Relaxed structures: P6/mmm YSi2(10-10) on R3m BaTiO3(11-20)

4 cells of YSi2(10-10) on 3 of BaTiO3(11-20), with [0001] along [1-10-1]; the film is strained by +4.5% and +0.7% in the plane and −2.9% along its normal. The learned potential PET-MAD placed the film on the substrate, for up to three pairs of terminations. DFT then relaxed up to 6 Å on each side of the interface, with the rest of the substrate held and the rest of the film rigid, and the same atoms of each slab alone.

The interface (21 Ba, 63 O, 32 Si, 21 Ti and 16 Y atoms), relaxed in r2SCAN+rVV10:
153
Lattice="4.0016 0 0 0.046 16.9934 0 0 0 48" pbc="T T F"
O 1.975 4.232 7.346
O 1.99 9.896 7.346
O 2.006 15.561 7.346
Ba 3.998 5.642 8.378
Ba 4.013 11.307 8.378
Ba 4.028 16.971 8.378
O 3.96 2.667 8.522
O 3.976 8.331 8.522
O 3.991 13.996 8.522
Ti 2.004 3.031 8.601
Ti 2.02 8.695 8.601
Ti 2.035 14.36 8.601
O 1.957 1.244 9.862
O 1.973 6.909 9.862
O 1.988 12.573 9.862
O 1.97 4.158 10.013
O 1.986 9.822 10.013
O 2.001 15.487 10.013
Ti 2.058 0.079 11.32
O 3.941 5.612 11.324
Ti 2.073 5.744 11.32
O 3.956 11.277 11.324
Ti 2.089 11.408 11.32
O 3.971 16.941 11.324
Ba 4.006 2.823 11.376
Ba 4.021 8.488 11.376
Ba 4.037 14.152 11.376
O 1.961 1.338 12.741
O 1.977 7.002 12.741
O 1.992 12.666 12.741
O 1.969 4.17 12.776
O 1.984 9.834 12.776
O 2 15.499 12.776
O 3.941 2.771 14.172
Ti 2.047 2.886 14.172
Ba 4.014 5.661 14.172
O 3.957 8.436 14.172
Ti 2.062 8.551 14.172
Ba 4.03 11.325 14.172
O 3.972 14.1 14.172
Ti 2.077 14.215 14.172
Ba 4.045 16.99 14.172
O 1.961 1.338 15.603
O 1.969 4.17 15.568
O 1.977 7.002 15.603
O 1.984 9.834 15.568
O 1.992 12.666 15.603
O 2 15.499 15.568
Ti 2.039 0.054 16.999
Ba 4.007 2.829 16.999
O 3.949 5.604 16.999
Ti 2.054 5.718 16.999
Ba 4.022 8.493 16.999
O 3.964 11.268 16.999
Ti 2.07 11.383 16.999
Ba 4.037 14.157 16.999
O 3.979 16.933 16.999
O 1.961 1.338 18.395
O 1.969 4.17 18.43
O 1.977 7.002 18.395
O 1.984 9.834 18.43
O 1.992 12.666 18.395
O 2 15.499 18.43
O 3.941 2.771 19.826
Ti 2.047 2.886 19.826
Ba 4.014 5.661 19.826
O 3.957 8.436 19.826
Ti 2.062 8.551 19.826
Ba 4.03 11.325 19.826
O 3.972 14.1 19.826
Ti 2.077 14.215 19.826
Ba 4.045 16.99 19.826
O 2.003 9.869 21.246
O 2.008 15.537 21.24
O 1.968 1.367 21.302
O 1.979 4.208 21.274
O 1.98 7.032 21.333
O 2.006 12.687 21.299
Ti 2.016 0.016 22.611
Ba 4.005 2.812 22.622
Ti 2.021 11.308 22.593
Ba 4.019 14.117 22.59
O 3.958 5.617 22.728
Ti 2.021 5.68 22.655
Ba 4.015 8.444 22.661
O 4.011 11.254 22.668
O 3.993 16.93 22.692
O 1.992 9.791 24.093
O 2.047 12.603 24.143
O 2.026 15.47 24.053
O 1.951 1.275 24.15
O 1.951 4.209 24.165
O 1.968 6.969 24.236
Ti 2.066 2.784 25.34
Ti 1.965 14.161 25.277
O 3.921 2.719 25.379
Ti 2.059 8.522 25.444
Ba 4.007 11.243 25.422
O 0.092 13.997 25.419
Ba 3.988 5.594 25.544
O 3.942 8.392 25.534
Ba 4.02 16.931 25.572
O 2.131 15.288 26.826
O 1.986 9.894 26.851
O 1.925 3.514 27.177
Si 1.815 1.974 27.933
Si 1.91 11.075 28.065
Si 1.862 6.707 28.151
Si 1.254 15.204 28.243
Y 3.799 4.56 29.319
Y 3.85 8.755 29.293
Y 3.845 12.936 29.373
Y 3.785 0.355 29.489
Si 1.806 2.476 30.264
Si 1.825 6.643 30.418
Si 1.842 10.86 30.358
Si 1.976 15.173 30.448
Si 1.797 0.419 31.539
Si 1.823 4.546 31.516
Si 1.864 8.805 31.513
Si 1.855 13.019 31.535
Y 3.823 2.583 32.671
Y 3.853 6.758 32.707
Y 3.861 11.038 32.669
Y 3.902 15.281 32.702
Si 1.841 0.507 33.845
Si 1.852 4.755 33.845
Si 1.864 9.004 33.845
Si 1.875 13.252 33.845
Si 1.845 2.631 34.929
Si 1.857 6.879 34.929
Si 1.868 11.128 34.929
Si 1.879 15.376 34.929
Y 3.839 0.505 36.056
Y 3.85 4.753 36.056
Y 3.862 9.002 36.056
Y 3.873 13.25 36.056
Si 1.847 2.624 37.246
Si 1.859 6.873 37.246
Si 1.87 11.121 37.246
Si 1.882 15.369 37.246
Si 1.839 0.502 38.372
Si 1.851 4.75 38.372
Si 1.862 8.998 38.372
Si 1.874 13.247 38.372
Y 3.844 2.631 39.594
Y 3.856 6.88 39.594
Y 3.867 11.128 39.594
Y 3.879 15.376 39.594
Si 1.838 0.506 40.646
Si 1.849 4.754 40.646
Si 1.861 9.002 40.646
Si 1.872 13.251 40.646

The strained slab of P6/mmm YSi2(10-10) alone (32 Si and 16 Y atoms), relaxed in r2SCAN+rVV10:
48
Lattice="4.0016 0 0 0.046 16.9934 0 0 0 25.6" pbc="T T F"
Si 1.872 2.441 6.565
Si 1.883 6.689 6.565
Si 1.895 10.938 6.565
Si 1.906 15.186 6.565
Y 3.866 0.317 7.638
Y 3.878 4.565 7.637
Y 3.889 8.813 7.637
Y 3.901 13.062 7.638
Si 1.871 2.44 8.825
Si 1.883 6.688 8.824
Si 1.894 10.937 8.825
Si 1.906 15.185 8.825
Si 1.867 0.316 9.946
Si 1.878 4.564 9.946
Si 1.89 8.812 9.946
Si 1.901 13.06 9.946
Y 3.874 2.44 11.135
Y 3.885 6.688 11.135
Y 3.897 10.936 11.135
Y 3.909 15.185 11.135
Si 1.868 0.316 12.262
Si 1.879 4.564 12.262
Si 1.891 8.812 12.262
Si 1.902 13.061 12.262
Si 1.872 2.44 13.346
Si 1.884 6.688 13.346
Si 1.895 10.936 13.346
Si 1.907 15.185 13.346
Y 3.866 0.314 14.473
Y 3.877 4.562 14.473
Y 3.889 8.81 14.473
Y 3.901 13.059 14.473
Si 1.874 2.433 15.663
Si 1.886 6.681 15.663
Si 1.897 10.93 15.663
Si 1.909 15.178 15.663
Si 1.867 0.31 16.788
Si 1.878 4.559 16.788
Si 1.89 8.807 16.788
Si 1.901 13.055 16.788
Y 3.872 2.44 18.011
Y 3.883 6.688 18.011
Y 3.895 10.937 18.011
Y 3.906 15.185 18.011
Si 1.865 0.315 19.063
Si 1.877 4.563 19.063
Si 1.888 8.811 19.063
Si 1.9 13.06 19.063
